Relaxed structures from a DFT study of interstitial Fe inside the layer in free-standing monolayer 2H-WSe2

They can include metastable forms and reference structures, such as a clean host or a free molecule. Learned potentials proposed many of the starting structures, and made any amorphous part.

A slab (FeSe72W36, charge -1, net moment 5 μB), relaxed in r2SCAN+rVV10:
109
Lattice="19.7951 0 0 -9.8975 17.143 0 0 0 19" pbc="T T F"
Se 0.001 2.093 7.701
Se -6.433 13.235 7.7
Se 6.433 13.236 7.7
Se 3.294 1.922 7.84
Se 6.595 1.9 7.84
Se 9.898 1.904 7.836
Se 13.201 1.9 7.84
Se 16.502 1.922 7.839
Se -1.663 4.809 7.839
Se 1.663 4.809 7.839
Se 4.954 4.766 7.833
Se 8.25 4.758 7.836
Se 11.546 4.758 7.836
Se 14.843 4.766 7.833
Se -3.29 7.622 7.827
Se 0 7.632 7.827
Se 3.291 7.622 7.826
Se 6.595 7.609 7.832
Se 9.898 7.621 7.84
Se 13.201 7.61 7.833
Se -4.912 10.437 7.839
Se 4.913 10.438 7.839
Se -1.636 10.466 7.827
Se 1.637 10.466 7.827
Se 8.228 10.468 7.839
Se 11.568 10.469 7.839
Se -3.25 13.318 7.84
Se 0.001 13.321 7.827
Se 3.25 13.318 7.839
Se -4.933 16.174 7.839
Se -1.641 16.189 7.833
Se 1.642 16.189 7.833
Se 4.935 16.173 7.839
Se 9.898 13.325 7.9
Se -8.242 16.191 7.901
Se 8.243 16.191 7.9
W 3.338 0.019 9.5
W 9.898 0 9.5
W 16.458 0.019 9.5
W 0.001 0.434 9.5
W -1.611 2.907 9.5
W 1.612 2.907 9.5
W 4.948 2.87 9.5
W 8.248 2.854 9.5
W 11.549 2.854 9.5
W 14.848 2.87 9.5
W -3.314 5.738 9.5
W 3.315 5.738 9.5
W 6.601 5.711 9.5
W 9.898 5.713 9.5
W 13.196 5.711 9.5
W 0 5.75 9.5
W -4.933 8.543 9.5
W 4.934 8.543 9.5
W -1.644 8.572 9.5
W 1.645 8.572 9.5
W 8.235 8.563 9.5
W 11.561 8.563 9.5
W -6.534 11.433 9.5
W -3.266 11.407 9.5
W 0.001 11.42 9.5
W 3.267 11.407 9.5
W 6.536 11.434 9.5
W 9.898 11.382 9.5
W -7.869 14.065 9.501
W 7.87 14.065 9.5
W -4.923 14.225 9.5
W 4.924 14.225 9.5
W -1.618 14.283 9.5
W 1.62 14.283 9.5
Fe 9.898 15.235 9.503
W -3.286 17.132 9.5
W 3.287 17.132 9.5
Se 9.898 13.324 11.101
Se -8.241 16.192 11.102
Se 8.243 16.192 11.101
Se 3.294 1.923 11.161
Se 6.595 1.9 11.16
Se 9.898 1.904 11.164
Se 13.201 1.9 11.16
Se 16.502 1.923 11.161
Se -1.663 4.809 11.161
Se 1.664 4.809 11.161
Se 4.954 4.766 11.167
Se 8.25 4.758 11.164
Se 11.546 4.758 11.164
Se 14.842 4.766 11.167
Se -3.29 7.622 11.173
Se 0 7.632 11.173
Se 3.291 7.622 11.173
Se 6.595 7.609 11.167
Se 9.898 7.621 11.16
Se 13.201 7.609 11.167
Se -4.912 10.437 11.161
Se 4.913 10.437 11.16
Se -1.636 10.466 11.173
Se 1.637 10.466 11.173
Se 8.228 10.468 11.161
Se 11.568 10.468 11.161
Se -3.249 13.318 11.16
Se 0.001 13.321 11.174
Se 3.25 13.318 11.16
Se -4.933 16.173 11.162
Se -1.641 16.189 11.167
Se 1.642 16.189 11.167
Se 4.934 16.173 11.161
Se 0.001 2.094 11.3
Se -6.432 13.235 11.3
Se 6.433 13.235 11.3

A slab (FeSe72W36, charge -1, net moment 3 μB), relaxed in HSE06:
109
Lattice="19.7233 0 0 -9.8616 17.0809 0 0 0 19" pbc="T T F"
Se -0.002 2.031 7.729
Se -6.462 13.214 7.726
Se 6.463 13.217 7.73
Se 3.279 1.904 7.815
Se 6.567 1.891 7.784
Se 9.863 1.898 7.77
Se 13.159 1.888 7.787
Se 16.448 1.891 7.817
Se 4.936 4.747 7.772
Se 8.221 4.744 7.769
Se 11.504 4.743 7.769
Se 14.79 4.743 7.773
Se -1.653 4.772 7.787
Se 1.654 4.778 7.783
Se -3.284 7.594 7.762
Se -0.001 7.6 7.762
Se 3.284 7.597 7.762
Se 6.576 7.593 7.773
Se 9.86 7.603 7.787
Se 13.147 7.59 7.772
Se -4.912 10.417 7.789
Se -1.636 10.432 7.762
Se 1.636 10.432 7.762
Se 4.909 10.419 7.79
Se 8.213 10.458 7.819
Se 11.505 10.454 7.817
Se -3.253 13.275 7.783
Se 0.003 13.276 7.762
Se 3.258 13.274 7.789
Se -4.93 16.116 7.816
Se -1.639 16.131 7.773
Se 1.646 16.129 7.774
Se 4.944 16.113 7.82
Se 9.869 13.338 8.019
Se -8.225 16.134 7.974
Se 8.26 16.121 8.007
W 9.865 0 9.432
W 8.219 2.846 9.432
W 11.506 2.847 9.432
W 4.939 2.867 9.448
W 14.791 2.862 9.449
W -3.301 5.717 9.435
W 0.002 5.728 9.438
W 3.302 5.72 9.434
W 6.579 5.695 9.431
W 9.863 5.691 9.432
W 13.146 5.692 9.431
W -4.918 8.517 9.436
W -1.64 8.542 9.428
W 1.638 8.542 9.428
W 4.917 8.519 9.437
W 8.202 8.536 9.449
W 11.519 8.533 9.449
W -3.255 11.37 9.439
W 0 11.379 9.429
W 3.254 11.368 9.443
W -1.613 14.23 9.434
W 1.618 14.229 9.437
W -3.266 17.074 9.448
W 3.338 0.032 9.499
W 16.393 0.029 9.508
W 0.027 0.371 9.55
W -1.627 2.901 9.472
W 1.619 2.91 9.468
W 9.864 11.331 9.509
W -6.52 11.375 9.475
W 6.51 11.38 9.48
W -7.871 14.08 9.546
W -4.89 14.17 9.469
W 4.893 14.171 9.478
W 3.275 17.068 9.45
W 7.878 14.052 9.555
Fe 9.861 15.177 10.082
Se 6.584 1.901 11.099
Se 9.863 1.899 11.091
Se 13.141 1.899 11.099
Se 16.42 1.946 11.133
Se 3.304 1.953 11.128
Se 8.221 4.743 11.091
Se 11.503 4.742 11.093
Se -1.659 4.811 11.106
Se 1.661 4.814 11.106
Se 4.941 4.763 11.1
Se 14.784 4.76 11.101
Se -3.278 7.597 11.101
Se -0.001 7.611 11.099
Se 3.277 7.598 11.101
Se 6.565 7.578 11.102
Se 9.861 7.582 11.098
Se 13.158 7.576 11.102
Se -4.88 10.392 11.107
Se -1.626 10.426 11.099
Se 1.623 10.425 11.101
Se 4.876 10.39 11.112
Se 8.181 10.403 11.134
Se 11.539 10.401 11.134
Se -3.218 13.263 11.108
Se 0.001 13.27 11.102
Se 3.218 13.26 11.113
Se -4.876 16.114 11.126
Se -1.623 16.128 11.1
Se 1.628 16.128 11.102
Se 4.883 16.113 11.133
Se 9.864 13.159 11.244
Se -8.107 16.207 11.223
Se 8.118 16.206 11.239
Se 0.001 2.127 11.258
Se -6.378 13.17 11.262
Se 6.372 13.166 11.274

A slab (FeSe72W36, charge -1, net moment 5 μB), relaxed in HSE06:
109
Lattice="19.7233 0 0 -9.8616 17.0809 0 0 0 19" pbc="T T F"
Se 0 2.1 7.708
Se -6.398 13.181 7.708
Se 6.398 13.182 7.707
Se 3.281 1.92 7.844
Se 6.571 1.894 7.844
Se 9.862 1.898 7.838
Se 13.153 1.894 7.844
Se 16.442 1.92 7.843
Se 8.22 4.742 7.839
Se 11.503 4.742 7.838
Se -1.657 4.799 7.84
Se 1.657 4.799 7.84
Se 4.936 4.751 7.835
Se 14.788 4.751 7.835
Se -3.278 7.595 7.829
Se 0 7.607 7.829
Se 3.279 7.595 7.83
Se 6.57 7.581 7.835
Se 9.862 7.594 7.845
Se 13.153 7.581 7.835
Se -4.889 10.397 7.839
Se -1.628 10.428 7.829
Se 1.629 10.428 7.829
Se 4.889 10.397 7.84
Se 8.195 10.43 7.844
Se 11.529 10.43 7.844
Se -3.232 13.267 7.839
Se 0 13.273 7.829
Se 3.232 13.267 7.839
Se -4.913 16.114 7.843
Se -1.634 16.13 7.834
Se 1.635 16.131 7.835
Se 4.914 16.113 7.843
Se 9.861 13.267 7.903
Se -8.203 16.138 7.903
Se 8.204 16.138 7.903
W 3.33 0.022 9.5
W 9.862 0.001 9.499
W 16.394 0.023 9.5
W 0 0.441 9.5
W 8.219 2.845 9.5
W 11.505 2.845 9.499
W -1.61 2.91 9.5
W 1.609 2.91 9.5
W 4.929 2.863 9.5
W 14.795 2.863 9.499
W -3.302 5.719 9.499
W 0 5.733 9.5
W 3.302 5.719 9.5
W 6.577 5.69 9.5
W 9.862 5.691 9.5
W 13.147 5.69 9.499
W -4.915 8.512 9.499
W -1.637 8.542 9.499
W 1.638 8.542 9.5
W 4.915 8.512 9.5
W 8.202 8.531 9.5
W 11.522 8.531 9.5
W 9.862 11.338 9.5
W -6.5 11.382 9.5
W -3.251 11.364 9.499
W 0 11.378 9.499
W 3.251 11.365 9.5
W 6.501 11.383 9.5
W -7.834 14.01 9.5
W 7.834 14.012 9.5
W -4.891 14.17 9.5
W -1.613 14.232 9.499
W 1.613 14.232 9.499
W 4.891 14.17 9.5
Fe 9.862 15.181 9.501
W -3.272 17.068 9.499
W 3.273 17.068 9.499
Se 9.861 13.267 11.098
Se -8.203 16.138 11.098
Se 8.204 16.139 11.098
Se 3.282 1.92 11.156
Se 6.571 1.894 11.155
Se 9.862 1.898 11.161
Se 13.153 1.894 11.155
Se 16.442 1.92 11.156
Se 8.22 4.742 11.161
Se 11.504 4.742 11.161
Se -1.657 4.799 11.16
Se 1.657 4.799 11.16
Se 4.936 4.751 11.164
Se 14.788 4.751 11.164
Se -3.278 7.595 11.169
Se 0 7.607 11.17
Se 3.279 7.595 11.17
Se 6.57 7.581 11.165
Se 9.862 7.594 11.155
Se 13.154 7.581 11.164
Se -4.888 10.396 11.16
Se -1.628 10.428 11.169
Se 1.629 10.428 11.17
Se 4.889 10.397 11.16
Se 8.195 10.43 11.156
Se 11.529 10.429 11.156
Se -3.232 13.267 11.159
Se 0 13.273 11.169
Se 3.232 13.267 11.159
Se -4.912 16.113 11.156
Se -1.634 16.13 11.164
Se 1.635 16.13 11.164
Se 4.913 16.113 11.156
Se 0 2.1 11.292
Se -6.397 13.181 11.292
Se 6.398 13.182 11.293

A slab (FeSe72W36, charge -2), relaxed in r2SCAN+rVV10:
109
Lattice="19.7951 0 0 -9.8975 17.143 0 0 0 19" pbc="T T F"
Se -6.443 13.244 7.586
Se 6.598 1.906 7.75
Se 9.912 1.902 7.75
Se 4.945 4.768 7.738
Se 8.254 4.759 7.741
Se 11.557 4.752 7.75
Se -3.294 7.611 7.739
Se -0.003 7.621 7.739
Se 3.29 7.625 7.737
Se 6.591 7.619 7.738
Se 9.897 7.619 7.75
Se 13.198 7.609 7.746
Se -4.93 10.445 7.729
Se -1.64 10.471 7.727
Se 1.647 10.478 7.739
Se -3.262 13.334 7.73
Se 0.01 13.334 7.739
Se -1.639 16.195 7.746
Se 3.283 1.915 7.808
Se 13.223 1.89 7.781
Se 16.525 1.874 7.824
Se -0.002 1.955 7.782
Se 14.857 4.744 7.763
Se -1.653 4.764 7.776
Se 1.646 4.778 7.76
Se 4.933 10.471 7.76
Se 8.231 10.486 7.808
Se 11.516 10.48 7.772
Se 3.296 13.335 7.776
Se 6.554 13.311 7.782
Se -4.968 16.216 7.772
Se 1.67 16.191 7.763
Se 4.99 16.182 7.824
Se 9.841 13.315 7.893
Se -8.26 16.249 7.893
Se 8.317 16.151 7.99
W -8.078 14.188 9.32
W 6.612 -0.001 9.414
W 9.907 -0.001 9.415
W 4.965 2.887 9.418
W 8.256 2.856 9.407
W 11.555 2.853 9.421
W -3.304 5.73 9.423
W 0.002 5.743 9.424
W 3.303 5.734 9.409
W 6.598 5.715 9.4
W 9.903 5.709 9.407
W 13.203 5.707 9.415
W 8.23 8.543 9.418
W -4.937 8.557 9.405
W -1.648 8.576 9.402
W 1.64 8.577 9.405
W 4.934 8.559 9.409
W 11.555 8.56 9.414
W -6.567 11.405 9.386
W -3.281 11.419 9.388
W -0.003 11.426 9.402
W 3.276 11.413 9.424
W -4.913 14.271 9.386
W -1.631 14.283 9.405
W 1.634 14.283 9.423
W 3.328 0.037 9.498
W -1.633 2.896 9.472
W 1.627 2.923 9.466
W 14.857 2.861 9.45
W 6.531 11.416 9.466
W 9.88 11.386 9.498
W 4.923 14.253 9.472
W 3.301 17.132 9.45
W 6.603 17.141 9.515
W 0.049 0.237 9.617
W 8.067 14.125 9.617
Fe 10.252 15.034 10.461
Se 6.611 1.909 11.074
Se 9.899 1.905 11.077
Se 13.194 1.907 11.099
Se 16.495 1.933 11.141
Se 3.334 1.986 11.107
Se -1.657 4.822 11.102
Se 1.663 4.833 11.101
Se 4.958 4.785 11.075
Se 8.25 4.761 11.066
Se 11.548 4.761 11.077
Se 14.846 4.777 11.094
Se -3.295 7.634 11.079
Se -0.005 7.644 11.078
Se 3.287 7.627 11.074
Se 6.583 7.6 11.075
Se 9.901 7.607 11.074
Se 13.206 7.613 11.075
Se 4.894 10.43 11.101
Se 8.196 10.406 11.107
Se -4.929 10.465 11.057
Se -1.651 10.477 11.066
Se 1.626 10.469 11.078
Se 11.588 10.453 11.086
Se -6.536 13.298 11.057
Se -3.28 13.322 11.057
Se -0.011 13.322 11.079
Se 3.244 13.311 11.102
Se -4.908 16.167 11.086
Se -1.639 16.186 11.075
Se 1.637 16.184 11.094
Se 4.924 16.178 11.141
Se -0.001 2.1 11.235
Se 6.429 13.237 11.235
Se 8.23 16.201 11.215
Se 9.643 13.086 11.413
Se -8.161 16.536 11.414

A slab (FeSe72W36, charge -2, net moment 2 μB), relaxed in r2SCAN+rVV10:
109
Lattice="19.7951 0 0 -9.8975 17.143 0 0 0 19" pbc="T T F"
Se -6.48 13.245 7.555
Se -0.01 1.933 7.73
Se 3.297 1.925 7.717
Se 6.607 1.912 7.664
Se 9.922 1.911 7.682
Se 13.227 1.893 7.718
Se 14.852 4.749 7.718
Se -1.662 4.753 7.728
Se 1.64 4.765 7.703
Se 4.948 4.778 7.665
Se 8.261 4.77 7.677
Se 11.56 4.765 7.694
Se -3.306 7.612 7.696
Se -0.008 7.614 7.688
Se 3.289 7.62 7.673
Se 6.596 7.628 7.68
Se 9.906 7.635 7.708
Se 13.191 7.624 7.711
Se -4.957 10.459 7.709
Se -1.65 10.463 7.675
Se 1.644 10.471 7.676
Se 4.94 10.472 7.712
Se -3.256 13.322 7.659
Se 0.018 13.324 7.665
Se 3.299 13.33 7.71
Se 6.564 13.307 7.743
Se -4.945 16.198 7.691
Se -1.63 16.193 7.666
Se 1.677 16.19 7.695
Se 16.518 1.868 7.773
Se 8.24 10.5 7.774
Se 11.505 10.507 7.769
Se 4.99 16.182 7.769
Se -8.26 16.291 7.779
Se 9.909 13.368 7.975
Se 8.3 16.128 7.958
W 6.624 0.009 9.329
W 9.908 -0.001 9.339
W 4.979 2.89 9.339
W 8.253 2.857 9.333
W 3.303 5.728 9.344
W 6.596 5.718 9.334
W 1.645 8.572 9.345
W -3.281 11.427 9.34
W -0.003 11.423 9.339
W -4.908 14.244 9.32
W -7.926 14.338 9.324
W -1.618 14.281 9.329
W 3.331 0.04 9.393
W -1.635 2.879 9.424
W 1.638 2.893 9.396
W 11.565 2.861 9.359
W 14.85 2.857 9.399
W -3.308 5.728 9.378
W -0.004 5.729 9.368
W 9.905 5.715 9.354
W 13.196 5.713 9.371
W 4.928 8.55 9.352
W 8.227 8.545 9.373
W -4.941 8.56 9.371
W -1.655 8.569 9.352
W 11.554 8.569 9.39
W -6.581 11.445 9.379
W 3.267 11.411 9.363
W 6.532 11.417 9.43
W 4.916 14.249 9.419
W 1.634 14.275 9.353
W 3.301 17.136 9.389
W 16.487 0 9.474
W 0.032 0.194 9.55
W 9.86 11.371 9.5
W 8.032 14.14 9.596
Fe 10.199 14.976 10.496
Se 6.615 1.907 10.999
Se 9.899 1.905 11.002
Se 13.188 1.904 11.046
Se 3.354 1.97 11.027
Se 1.666 4.809 11.032
Se 4.959 4.779 11.006
Se 8.246 4.757 10.999
Se 11.543 4.76 11.026
Se 14.841 4.774 11.046
Se -3.292 7.632 11.037
Se -0.001 7.635 11.019
Se 3.284 7.614 11.015
Se 6.574 7.589 11.019
Se 9.893 7.601 11.034
Se 13.205 7.612 11.043
Se 4.88 10.422 11.045
Se -4.923 10.476 11.021
Se -1.647 10.478 11.009
Se 1.621 10.465 11.018
Se -3.261 13.333 10.998
Se -0.008 13.321 11.011
Se 3.229 13.307 11.042
Se -4.889 16.175 10.998
Se -1.637 16.189 10.994
Se 1.63 16.182 11.022
Se 16.487 1.935 11.096
Se -1.657 4.809 11.051
Se 8.163 10.378 11.084
Se 11.584 10.459 11.075
Se -6.493 13.32 11.074
Se 4.906 16.176 11.091
Se 0.008 2.069 11.167
Se 6.391 13.234 11.201
Se 8.21 16.215 11.206
Se -8.123 16.505 11.295
Se 9.558 13.032 11.445

A slab (FeSe72W36, charge -2, net moment 4 μB), relaxed in r2SCAN+rVV10:
109
Lattice="19.7951 0 0 -9.8975 17.143 0 0 0 19" pbc="T T F"
Se 0 2.101 7.695
Se -6.429 13.239 7.696
Se 6.43 13.236 7.701
Se 3.293 1.926 7.835
Se 6.592 1.902 7.841
Se 9.899 1.908 7.839
Se 13.206 1.901 7.841
Se 16.506 1.925 7.838
Se -1.66 4.813 7.844
Se 1.663 4.812 7.845
Se 4.953 4.77 7.834
Se 8.251 4.763 7.838
Se 11.547 4.762 7.838
Se 14.845 4.769 7.835
Se -3.287 7.627 7.824
Se 0.001 7.638 7.826
Se 3.289 7.627 7.824
Se 6.596 7.616 7.835
Se 9.899 7.629 7.841
Se 13.202 7.614 7.834
Se -4.913 10.443 7.844
Se 4.91 10.442 7.842
Se -1.634 10.468 7.826
Se 1.634 10.468 7.827
Se 8.229 10.477 7.838
Se 11.568 10.474 7.835
Se -3.249 13.319 7.841
Se 0 13.323 7.824
Se 3.25 13.32 7.842
Se -4.937 16.175 7.837
Se -1.642 16.191 7.834
Se 1.644 16.191 7.835
Se 4.938 16.175 7.839
Se 9.898 13.33 7.904
Se -8.244 16.196 7.904
Se 8.244 16.193 7.904
W 3.335 0.025 9.499
W 9.898 0.002 9.5
W 16.462 0.021 9.5
W -0.001 0.437 9.499
W -1.598 2.908 9.501
W 1.602 2.904 9.5
W 4.948 2.873 9.5
W 8.244 2.856 9.5
W 11.553 2.855 9.501
W 14.85 2.872 9.501
W -3.313 5.748 9.501
W 3.316 5.749 9.5
W 6.601 5.715 9.5
W 9.9 5.721 9.5
W 13.197 5.715 9.501
W 0.001 5.761 9.501
W -4.927 8.543 9.5
W 4.929 8.545 9.5
W -1.643 8.576 9.5
W 1.645 8.576 9.5
W 8.236 8.568 9.5
W 11.562 8.568 9.5
W -3.26 11.408 9.5
W 0 11.424 9.5
W 3.261 11.408 9.501
W 6.529 11.444 9.5
W 9.901 11.39 9.499
W -6.533 11.45 9.499
W -7.871 14.071 9.498
W 7.875 14.071 9.499
W -4.929 14.219 9.499
W 4.928 14.219 9.5
W -1.615 14.284 9.5
W 1.615 14.283 9.5
Fe 9.898 15.241 9.487
W -3.288 17.135 9.499
W 3.289 17.135 9.501
Se 9.899 13.333 11.09
Se -8.245 16.195 11.09
Se 8.247 16.192 11.092
Se 3.293 1.925 11.164
Se 6.591 1.901 11.159
Se 9.899 1.907 11.162
Se 13.206 1.901 11.16
Se 16.506 1.925 11.163
Se -1.66 4.813 11.158
Se 1.663 4.811 11.156
Se 4.953 4.77 11.166
Se 8.251 4.762 11.162
Se 11.547 4.762 11.163
Se 14.845 4.769 11.167
Se -3.287 7.627 11.177
Se 0.001 7.639 11.175
Se 3.289 7.627 11.177
Se 6.596 7.616 11.166
Se 9.899 7.629 11.159
Se 13.202 7.615 11.166
Se -4.913 10.443 11.156
Se 4.91 10.442 11.159
Se -1.634 10.469 11.174
Se 1.633 10.469 11.174
Se 8.229 10.477 11.162
Se 11.568 10.475 11.164
Se -3.25 13.319 11.158
Se 0 13.323 11.176
Se 3.249 13.32 11.159
Se -4.938 16.175 11.161
Se -1.643 16.191 11.166
Se 1.643 16.191 11.166
Se 4.939 16.175 11.162
Se 0.001 2.099 11.305
Se -6.43 13.24 11.302
Se 6.431 13.237 11.3

A slab (FeSe72W36, charge -2, net moment 2 μB), relaxed in r2SCAN+rVV10:
109
Lattice="19.7951 0 0 -9.8975 17.143 0 0 0 19" pbc="T T F"
Se 8.159 16.64 7.555
Se 10.108 13.072 7.708
Se 0.02 2.136 7.8
Se -6.458 13.247 7.832
Se -8.205 16.216 7.794
Se 3.311 1.952 7.909
Se 16.457 2.03 7.916
Se 6.537 13.25 7.926
Se -3.252 13.32 7.948
Se -4.916 16.186 7.904
Se 4.919 16.17 7.926
Se 6.604 1.915 7.953
Se 9.901 1.912 7.973
Se 13.186 1.92 7.965
Se 1.665 4.838 7.958
Se 4.954 4.786 7.977
Se 8.251 4.763 7.997
Se 11.547 4.769 8
Se 14.836 4.8 7.98
Se -1.659 4.851 7.954
Se -3.293 7.638 7.983
Se 3.296 7.635 7.987
Se 6.594 7.612 8.005
Se 9.894 7.605 7.999
Se 13.209 7.604 7.992
Se 0.007 7.653 7.981
Se -4.914 10.442 7.967
Se 4.932 10.446 7.999
Se 8.208 10.435 8.001
Se 11.579 10.399 7.972
Se -1.632 10.472 7.979
Se 1.652 10.476 7.989
Se 0.01 13.324 7.961
Se 3.289 13.314 7.978
Se -1.635 16.192 7.953
Se 1.642 16.189 7.956
Fe 9.522 15.114 8.505
W -0.015 0.262 9.404
W 3.306 0.011 9.526
W 16.468 0.065 9.5
W -8.093 14.165 9.45
W 6.599 0 9.601
W 9.9 0.004 9.628
W 13.194 -0.001 9.61
W 8.245 2.842 9.64
W -1.624 2.924 9.571
W 1.637 2.906 9.581
W 4.944 2.862 9.611
W 11.546 2.853 9.645
W 14.837 2.891 9.626
W -3.305 5.746 9.647
W 3.301 5.736 9.646
W 0.004 5.754 9.636
W -6.559 11.423 9.602
W -3.281 11.428 9.63
W 0.003 11.437 9.646
W 9.919 11.382 9.608
W -4.935 14.265 9.575
W -1.63 14.289 9.621
W 1.638 14.287 9.628
W 4.958 14.264 9.621
W 6.595 5.709 9.66
W 9.898 5.713 9.666
W 13.204 5.717 9.664
W 8.246 8.547 9.669
W 11.563 8.531 9.66
W -4.936 8.564 9.655
W -1.644 8.578 9.654
W 1.649 8.58 9.66
W 4.932 8.55 9.67
W 3.292 11.416 9.659
W 6.542 11.415 9.679
W 8.136 13.982 9.674
Se -8.326 16.18 11.043
Se 8.275 16.165 11.024
Se 3.274 1.877 11.231
Se 16.524 1.903 11.226
Se 9.994 13.296 11.221
Se -4.989 16.192 11.226
Se 4.999 16.214 11.231
Se -0.003 1.95 11.257
Se 6.576 1.887 11.282
Se 9.896 1.894 11.305
Se 13.209 1.892 11.292
Se 4.937 4.742 11.304
Se 8.244 4.74 11.316
Se 11.551 4.749 11.321
Se -1.646 4.776 11.287
Se 1.649 4.767 11.289
Se 14.858 4.763 11.319
Se -3.291 7.631 11.325
Se 0.001 7.63 11.323
Se 3.285 7.612 11.334
Se 6.593 7.604 11.333
Se 9.902 7.61 11.335
Se 13.214 7.615 11.333
Se 4.919 10.447 11.341
Se -4.938 10.486 11.296
Se -1.648 10.489 11.31
Se 1.641 10.486 11.323
Se 8.254 10.471 11.308
Se 11.569 10.469 11.282
Se -6.566 13.33 11.269
Se 0 13.346 11.303
Se -3.298 13.352 11.271
Se 3.291 13.352 11.29
Se -1.661 16.195 11.281
Se 1.66 16.195 11.288
Se 6.466 13.277 11.445

A slab (FeSe72W36, charge -2, net moment 6 μB), relaxed in r2SCAN+rVV10:
109
Lattice="19.7951 0 0 -9.8975 17.143 0 0 0 19" pbc="T T F"
Se -0.002 2.087 7.696
Se -6.448 13.255 7.657
Se 6.442 13.254 7.675
Se 3.296 1.922 7.839
Se 6.594 1.905 7.836
Se 9.898 1.906 7.838
Se 13.2 1.904 7.835
Se 16.502 1.923 7.836
Se -1.664 4.808 7.843
Se 1.668 4.806 7.846
Se 4.954 4.767 7.834
Se 8.25 4.76 7.837
Se 11.546 4.76 7.836
Se 14.843 4.766 7.834
Se -3.289 7.629 7.821
Se 0.001 7.634 7.829
Se 3.287 7.627 7.816
Se 6.596 7.609 7.83
Se 9.897 7.624 7.835
Se 13.2 7.609 7.831
Se -4.92 10.443 7.845
Se 4.923 10.44 7.847
Se -1.64 10.47 7.827
Se 1.639 10.469 7.827
Se 8.227 10.472 7.843
Se 11.578 10.474 7.848
Se -3.255 13.32 7.839
Se -0.002 13.324 7.829
Se 3.254 13.319 7.838
Se -4.934 16.165 7.847
Se -1.643 16.192 7.834
Se 1.645 16.192 7.834
Se 4.937 16.172 7.839
Se 9.903 13.325 7.887
Se -8.237 16.189 7.896
Se 8.243 16.191 7.898
W 3.337 0.022 9.5
W 6.616 0.003 9.501
W 9.898 0.002 9.5
W 13.188 0 9.499
W 16.457 0.025 9.498
W 0.004 0.428 9.499
W -1.611 2.899 9.499
W 1.607 2.892 9.5
W 4.95 2.869 9.5
W 8.243 2.855 9.5
W 11.551 2.855 9.499
W 14.847 2.864 9.499
W 6.6 5.714 9.5
W 9.898 5.721 9.499
W 13.195 5.714 9.499
W -3.314 5.75 9.499
W 0 5.75 9.5
W 3.32 5.756 9.5
W 4.929 8.527 9.499
W 11.561 8.549 9.499
W 14.861 8.533 9.5
W -1.647 8.575 9.5
W 1.649 8.574 9.499
W 8.234 8.555 9.499
W -3.269 11.412 9.5
W 0 11.422 9.5
W 3.269 11.412 9.499
W 9.899 11.392 9.499
W -6.531 11.493 9.5
W 6.544 11.476 9.498
W -7.853 14.056 9.5
W 7.869 14.06 9.498
W -4.953 14.198 9.5
W 4.938 14.216 9.498
W -1.623 14.288 9.5
W 1.624 14.284 9.499
Fe 9.905 15.227 9.499
Se 9.901 13.325 11.11
Se -8.238 16.189 11.104
Se 8.242 16.191 11.098
Se 3.296 1.923 11.162
Se 6.595 1.905 11.165
Se 9.899 1.906 11.162
Se 13.201 1.904 11.163
Se 16.502 1.922 11.162
Se -1.664 4.808 11.156
Se 1.668 4.806 11.153
Se 4.954 4.767 11.166
Se 8.25 4.761 11.163
Se 11.546 4.76 11.162
Se 14.843 4.765 11.164
Se -3.29 7.628 11.178
Se 0.001 7.634 11.17
Se 3.288 7.628 11.183
Se 6.596 7.61 11.168
Se 9.896 7.624 11.163
Se 13.2 7.609 11.168
Se -4.921 10.442 11.155
Se 4.924 10.44 11.15
Se -1.639 10.47 11.173
Se 1.64 10.469 11.171
Se 8.226 10.472 11.154
Se 11.577 10.474 11.15
Se -3.255 13.319 11.162
Se -0.001 13.324 11.17
Se 3.255 13.319 11.159
Se -4.934 16.165 11.154
Se -1.642 16.192 11.167
Se 1.646 16.192 11.164
Se 4.938 16.171 11.157
Se -0.003 2.087 11.303
Se -6.449 13.255 11.343
Se 6.443 13.254 11.321
